Relaxed structures from a DFT study of CH3N(CH3)CH2CN(CH3)CH3 adsorbed on Ni(111)

They can include metastable forms and reference structures, such as a clean host or a free molecule. Learned potentials proposed many of the starting structures, and made any amorphous part.

A slab (C6H14N2Ni64, net moment 38.3 μB), relaxed in rev-vdW-DF2 with the first 32 atoms held:
86
Lattice="9.8909 0 0 -4.9455 8.5658 0 0 0 22.5" pbc="T T F"
Ni 0 0 6
Ni 2.473 0 6
Ni 4.946 0 6
Ni 7.418 0 6
Ni -1.236 2.141 6
Ni 1.236 2.141 6
Ni 3.709 2.141 6
Ni 6.182 2.141 6
Ni -2.473 4.283 6
Ni 0 4.283 6
Ni 2.473 4.283 6
Ni 4.946 4.283 6
Ni -3.709 6.424 6
Ni -1.236 6.424 6
Ni 1.236 6.424 6
Ni 3.709 6.424 6
Ni 0 1.428 8.019
Ni 2.473 1.428 8.019
Ni 4.946 1.428 8.019
Ni 7.418 1.428 8.019
Ni -1.236 3.569 8.019
Ni 1.236 3.569 8.019
Ni 3.709 3.569 8.019
Ni 6.182 3.569 8.019
Ni -2.473 5.71 8.019
Ni 0 5.71 8.019
Ni 2.473 5.71 8.019
Ni 4.946 5.71 8.019
Ni -3.709 7.852 8.019
Ni -1.236 7.852 8.019
Ni 1.236 7.852 8.019
Ni 3.709 7.852 8.019
Ni 1.239 0.727 10.034
Ni 6.189 0.709 10.019
Ni 8.665 0.712 10.02
Ni 0.009 2.863 10.039
Ni 7.422 2.859 10.014
Ni 1.242 4.981 10.049
Ni 3.695 4.986 10.044
Ni 6.182 4.997 10.017
Ni -2.471 7.139 10.018
Ni 0.001 7.133 10.015
Ni 2.48 7.131 10.02
Ni 4.948 7.136 10.031
Ni 3.712 0.73 10.054
Ni 2.487 2.848 10.066
Ni 4.934 2.845 10.053
Ni -1.215 4.986 10.05
Ni 0.008 0.006 12.027
Ni 6.213 2.131 12.001
Ni 8.637 2.119 11.994
Ni 4.96 4.302 11.997
Ni 7.4 4.288 12.008
Ni -3.709 6.431 12.031
Ni -1.25 6.442 12.01
Ni 1.25 6.449 11.992
Ni 3.71 6.419 12.028
Ni 0.025 8.547 12
Ni -2.482 8.555 12.003
Ni 2.489 8.558 12.027
Ni 1.234 2.162 12.096
Ni -0.049 4.312 12.145
Ni 2.484 4.262 12.145
Ni 3.771 2.104 12.214
C 1.612 3.342 13.573
N 0.423 4.07 14.086
N 3.713 2.188 14.325
H 1.474 5.9 14.296
H -0.701 2.293 14.369
H 4.337 4.213 14.436
H 5.654 3.008 14.546
H 3.412 0.108 14.593
H 5.11 0.65 14.709
C 2.312 2.544 14.669
H 1.762 1.603 14.843
C -0.519 3.249 14.884
C 4.622 3.233 14.851
C 0.74 5.296 14.852
C 4.072 0.904 14.969
H -1.47 3.794 14.971
H -0.183 5.878 14.986
H 2.31 3.099 15.633
H 1.157 5.038 15.845
H -0.115 3.059 15.896
H 4.557 3.267 15.958
H 3.976 0.984 16.071

A slab (C6H14N2Ni64, net moment 38.3 μB), relaxed in rev-vdW-DF2 with the first 32 atoms held:
86
Lattice="9.8909 0 0 -4.9455 8.5658 0 0 0 22.5" pbc="T T F"
Ni 0 0 6
Ni 2.473 0 6
Ni 4.946 0 6
Ni 7.418 0 6
Ni -1.236 2.141 6
Ni 1.236 2.141 6
Ni 3.709 2.141 6
Ni 6.182 2.141 6
Ni -2.473 4.283 6
Ni 0 4.283 6
Ni 2.473 4.283 6
Ni 4.946 4.283 6
Ni -3.709 6.424 6
Ni -1.236 6.424 6
Ni 1.236 6.424 6
Ni 3.709 6.424 6
Ni 0 1.428 8.019
Ni 2.473 1.428 8.019
Ni 4.946 1.428 8.019
Ni 7.418 1.428 8.019
Ni -1.236 3.569 8.019
Ni 1.236 3.569 8.019
Ni 3.709 3.569 8.019
Ni 6.182 3.569 8.019
Ni -2.473 5.71 8.019
Ni 0 5.71 8.019
Ni 2.473 5.71 8.019
Ni 4.946 5.71 8.019
Ni -3.709 7.852 8.019
Ni -1.236 7.852 8.019
Ni 1.236 7.852 8.019
Ni 3.709 7.852 8.019
Ni 1.232 0.704 10.017
Ni 3.708 0.716 10.003
Ni 6.197 0.713 10.024
Ni 8.64 0.7 10.05
Ni -0.005 2.846 10.026
Ni 2.474 2.851 10.017
Ni 4.951 2.858 10.03
Ni 7.427 2.859 10.031
Ni 1.242 4.987 10.005
Ni 6.192 4.999 10.031
Ni 0.004 7.132 10.032
Ni 2.488 7.139 10.025
Ni -1.226 5.022 10.07
Ni 3.718 5.016 10.06
Ni -2.447 7.127 10.073
Ni 4.944 7.125 10.062
Ni 0.014 0.014 12.007
Ni 2.466 0.024 12.01
Ni 4.917 0.062 11.952
Ni 1.234 2.132 12.028
Ni 8.642 2.122 12.033
Ni 3.71 2.153 12.021
Ni 6.192 2.157 12.033
Ni 2.479 4.239 11.992
Ni -2.458 4.285 12.034
Ni 0.017 4.253 12.001
Ni 4.972 4.275 12.03
Ni -3.68 6.418 12.037
Ni 1.279 6.373 11.993
Ni 3.753 6.419 12.197
Ni -1.171 6.464 12.248
Ni 2.4 8.53 12.158
C 1.834 7.255 13.542
N 3.099 6.73 14.123
H 2.469 4.713 14.319
N -0.592 6.73 14.322
H 5.316 0.028 14.381
H 8.863 0.103 14.38
H 0.332 4.822 14.406
C 0.677 7.54 14.511
H -1.836 8.428 14.586
H -1.396 4.844 14.824
C -0.449 5.391 14.931
C 2.99 5.482 14.91
H -2.61 6.854 14.921
C 3.832 7.727 14.94
C -1.684 7.434 15.033
H 4.004 5.12 15.129
H 4.838 7.338 15.155
H 0.991 7.421 15.571
H 2.451 5.656 15.861
H 3.301 7.912 15.894
H -0.189 5.482 16.005
H -1.442 7.541 16.11
